Relaxed structures: Ba3Sr on amorphous HfO2

The learned potential PET-MAD made the oxide and the electrode by melting and quenching. DFT then relaxed the atoms toward forces of 0.1 eV/Å.

A periodic stack of oxide and electrode (Ba15Hf42O84Sr5), relaxed in r2SCAN:
146
Lattice="10.5 0 0 0 10.5 0 0 0 25.7704" pbc="T T T"
O 5.214 4.289 0.085
O 4.444 9.851 0.122
O 9.264 8.13 0.273
Hf 0.965 0.711 0.421
O 7.644 5.999 0.429
O 7.135 9.776 0.394
Hf 4.237 6.051 0.621
Hf 0.675 7.497 0.66
O 2.821 7.67 0.661
Hf 7.679 4.129 1.095
Hf 7.37 7.91 1.092
Hf 3.583 3.093 1.162
O 5.282 1.787 1.251
O 1.601 3.373 1.621
O 0.498 5.711 1.585
O 2.171 10.096 1.743
O 9.469 3.531 1.795
O 5.342 7.519 1.829
Hf 3.885 9.109 1.968
O 3.84 4.928 2.247
O 0.227 0.914 2.322
O 0.206 8.216 2.519
O 7.337 2.8 2.768
O 6.833 5.266 2.821
O 7.304 0.274 3.086
Hf 8.937 1.447 3.147
O 3.775 2.509 3.084
O 7.824 7.881 3.073
Hf 0.439 4.251 3.191
O 4.636 10.432 3.188
Hf 5.685 1.684 3.301
Hf 1.035 9.838 3.461
O 3.029 8.521 3.745
O 9.421 5.477 4.026
Hf 6.072 6.833 4.05
O 1.825 5.573 4.128
Hf 9.558 7.447 4.106
Hf 3.511 4.244 4.203
O 9.629 10.152 4.215
Hf 7.662 4.234 4.416
O 9.501 2.996 4.463
O 1.68 3.133 4.463
O 5.567 3.44 4.601
O 4.297 6.14 4.742
O 2.223 0.296 4.821
O 5.862 8.682 4.9
O 0.78 8.175 5.025
Hf 7.61 9.896 4.963
Hf 2.52 7.158 5.235
Hf 4.168 9.94 5.191
O 5.871 0.795 5.304
O 7.054 5.855 5.418
O 8.613 8.201 5.656
Hf 2.076 1.924 5.993
Hf 8.952 1.91 6.255
O 7.412 3.215 6.288
O 3.547 3.502 6.275
O 3.414 8.571 6.426
Hf 5.271 2.447 6.482
O 3.814 0.941 6.704
O 0.35 1.335 6.68
O 8.212 0.147 6.819
Sr 10.382 9.279 6.962
Ba 7.693 5.177 8.129
Ba 2.932 4.915 8.649
Ba 3.311 9.708 8.832
Ba 7.488 10.011 9.219
Ba 0.133 2.094 10.945
Ba 5.446 2.437 11.108
Ba 0.119 7.354 11.389
Ba 5.514 7.082 11.621
Ba 3.143 10.069 13.284
Sr 2.44 4.49 13.728
Ba 8.299 4.376 13.871
Sr 7.85 10.098 13.895
Sr 0.737 0.634 16.192
Ba 5.013 2.131 16.558
Ba 3.416 7.906 16.952
Ba 9.444 7.113 17.291
Sr 2.081 4.289 17.985
Ba 8.968 2.487 18.375
O 0.836 0.823 18.647
O 1.165 8.276 18.564
O 6.364 1.936 18.74
Ba 6.739 9.632 18.864
O 3.544 2.541 19.055
O 3.2 6.203 19.139
O 8.825 8.28 19.526
Hf 10.438 9.665 19.464
O 0.868 3.305 19.797
Hf 1.991 1.662 20.134
Hf 1.552 6.948 20.055
O 8.927 0.471 20.247
Hf 5.249 2.471 20.237
O 5.716 4.493 20.195
Hf 4.923 6.44 20.153
O 8.87 3.999 20.317
O 4.665 8.54 20.325
O 1.921 10.157 20.896
O 5.925 0.505 21.023
O 6.902 6.661 21.045
O 0.28 8.253 21.142
O 3.696 1.643 21.491
Hf 7.451 4.611 21.46
O 1.567 5.508 21.543
Hf 8.786 7.594 21.535
Hf 0.13 3.936 21.601
Hf 4.12 10.043 21.562
Hf 7.831 0.763 21.87
O 1.248 2.157 22.004
O 6.492 2.851 22.046
O 4.334 6.34 22.039
O 7.591 9.156 22.203
O 9.246 5.574 22.282
O 9.017 2.664 22.553
Hf 0.899 9.393 22.78
Hf 6.103 7.363 22.974
O 9.782 0.114 23.056
O 3.885 3.946 23.21
O 2.179 7.75 23.214
O 4.903 9.115 23.153
Hf 2.668 5.694 23.285
O 2.709 10.444 23.304
Hf 2.726 2.21 23.437
O 6.805 5.232 23.447
O 9.696 8.065 23.427
O 1.348 4.08 23.592
O 7.439 0.679 23.934
Hf 5.692 3.563 23.958
O 4.852 1.713 24.055
Hf 8.717 6.296 24.271
Hf 9.023 2.164 24.473
O 4.486 6.935 24.536
Hf 3.362 8.778 24.536
Hf 8.593 9.485 24.479
O 7.179 7.83 24.64
O 0.348 6.245 24.852
O 9.117 4.225 25.045
O 0.409 2.349 25.086
O 1.226 9.401 25.097
O 7.169 2.662 25.399
Hf 5.915 0.732 25.469
O 2.727 1.813 25.524
O 2.708 5.027 25.504
O 9.475 0.448 25.669
Hf 0.674 4.346 25.702

A periodic stack of oxide and electrode (Ba15Hf42O84Sr5), relaxed in r2SCAN:
146
Lattice="10.5 0 0 0 10.5 0 0 0 26.608" pbc="T T T"
Hf 2.862 4.208 0.124
Hf 3.284 8.87 0.095
Hf 8.392 9.134 0.133
Hf 0.339 1.364 0.186
Hf 5.878 1.351 0.245
Hf 8.32 4.024 0.251
Hf 5.4 6.395 0.519
O 2.068 0.125 0.561
O 9.912 7.917 0.701
O 4.619 10.323 0.998
O 6.916 8.017 1.146
O 7.217 0.053 1.2
O 1.381 5.23 1.287
O 1.829 7.944 1.415
O 1.731 2.57 1.53
O 6.91 5.156 1.509
O 4.525 2.351 1.585
O 7.133 2.606 1.575
O 9.757 10.356 1.647
O 4.144 5.012 1.825
O 4.433 7.801 1.795
O 9.323 4.67 1.894
Hf 3.003 0.901 2.244
Hf 8.521 1.26 2.431
Hf 5.887 9.314 2.422
Hf 0.479 3.778 2.62
Hf 5.655 3.815 2.636
Hf 2.857 6.525 2.582
Hf 0.19 8.613 2.561
O 1.578 10.104 3.092
O 8.999 7.445 3.325
Hf 8.079 5.598 3.386
O 4.24 10.216 3.502
O 7.101 0.298 3.599
O 5.974 5.682 3.645
O 9.954 2.079 3.671
O 2.104 4.673 3.699
O 1.137 7.138 3.764
O 2.315 1.855 4.153
O 7.48 3.652 4.219
O 9.87 4.81 4.329
O 3.751 7.254 4.293
O 4.816 3.328 4.39
O 9.981 9.573 4.405
O 6.076 8.603 4.45
Hf 0.9 0.487 4.844
Hf 3.825 9.125 5.207
Hf 2.958 3.451 5.311
Hf 1.04 5.739 5.3
Hf 5.601 6.676 5.337
Hf 9.081 8.007 5.341
O 7.702 6.543 5.374
Hf 9.412 3.028 5.518
Hf 6.774 10.373 5.521
O 0.856 3.665 5.901
Hf 6.221 3.296 5.99
O 2.19 9.975 5.981
O 7.47 1.671 6.057
O 2.795 5.319 6.18
O 10.225 1.327 6.274
O 4.992 10.456 6.328
O 10.336 6.934 6.405
O 8.027 9.23 6.577
O 5.886 5.155 6.674
O 4.612 7.857 6.696
O 4.22 2.906 6.818
Ba 8.368 5.691 8.048
Ba 3.34 0.918 8.124
Ba 9.086 0.511 8.361
Ba 3.973 5.103 8.476
Ba 5.362 8.89 8.884
Ba 6.803 2.196 11.672
Ba 1.285 7.133 11.942
Ba 1.233 2.21 11.982
Ba 6.933 6.678 12.213
Sr 4.327 9.805 13.579
Sr 4.453 3.961 14.684
Ba 9.002 9.765 14.742
Sr 9.115 4.091 15.185
Ba 1.93 1.08 16.436
Ba 2.039 7.177 16.587
Ba 5.539 9.555 18.096
Sr 8.514 6.848 18.604
O 2.175 0.329 18.91
Sr 8.768 1.351 18.939
Ba 5.515 3.857 18.897
O 2.764 8.013 19.087
Ba 0.966 3.975 19.157
Hf 1.106 9.28 19.574
O 5.903 7.692 20.23
O 7.431 10.227 20.229
O 9.957 8.017 20.305
Hf 3.191 1.243 20.416
O 3.347 3.318 20.396
O 7.031 2.411 20.486
O 7.551 5.128 20.544
O 4.551 10.004 20.461
O 10.228 0.048 20.564
O 9.77 2.803 20.812
Hf 3.891 8.083 20.779
O 1.536 5.592 21.346
Hf 6.061 0.854 21.388
O 4.373 5.942 21.437
O 2.039 8.966 21.373
Hf 8.675 9.338 21.488
Hf 6.405 6.389 21.65
Hf 8.112 3.523 21.811
Hf 10.416 6.637 21.797
Hf 3.064 4.451 21.957
Hf 0.256 1.483 22.083
O 8.338 7.342 22.162
O 4.145 1.259 22.259
O 6.831 9.962 22.788
O 9.331 0.08 22.888
O 1.56 3.133 22.894
O 3.989 8.395 22.85
O 6.814 2.156 22.992
O 9.617 5.161 22.987
O 6.953 4.778 23.064
O 0.48 7.829 23.187
O 1.559 0.468 23.419
O 9.41 2.55 23.437
O 4.115 3.67 23.478
Hf 2.134 9.035 23.488
O 6.236 7.147 23.555
Hf 3.176 1.708 24.066
Hf 8.012 0.93 24.206
Hf 8.17 6.382 24.23
Hf 5.518 8.941 24.172
Hf 0.284 3.979 24.402
Hf 5.848 3.771 24.545
O 3.663 10.075 24.751
O 8.179 8.17 25.042
O 1.767 5.149 25.221
O 4.751 2.06 25.319
O 6.577 10.426 25.345
O 1.89 8.149 25.367
O 1.935 2.575 25.494
O 7.261 2.577 25.617
O 7.116 5.253 25.584
O 9.709 5.632 25.557
O 9.34 0.376 25.732
O 4.927 7.913 25.809
O 10 3.112 26.021
O 4.694 4.73 25.965
Hf 0.914 6.687 26.415
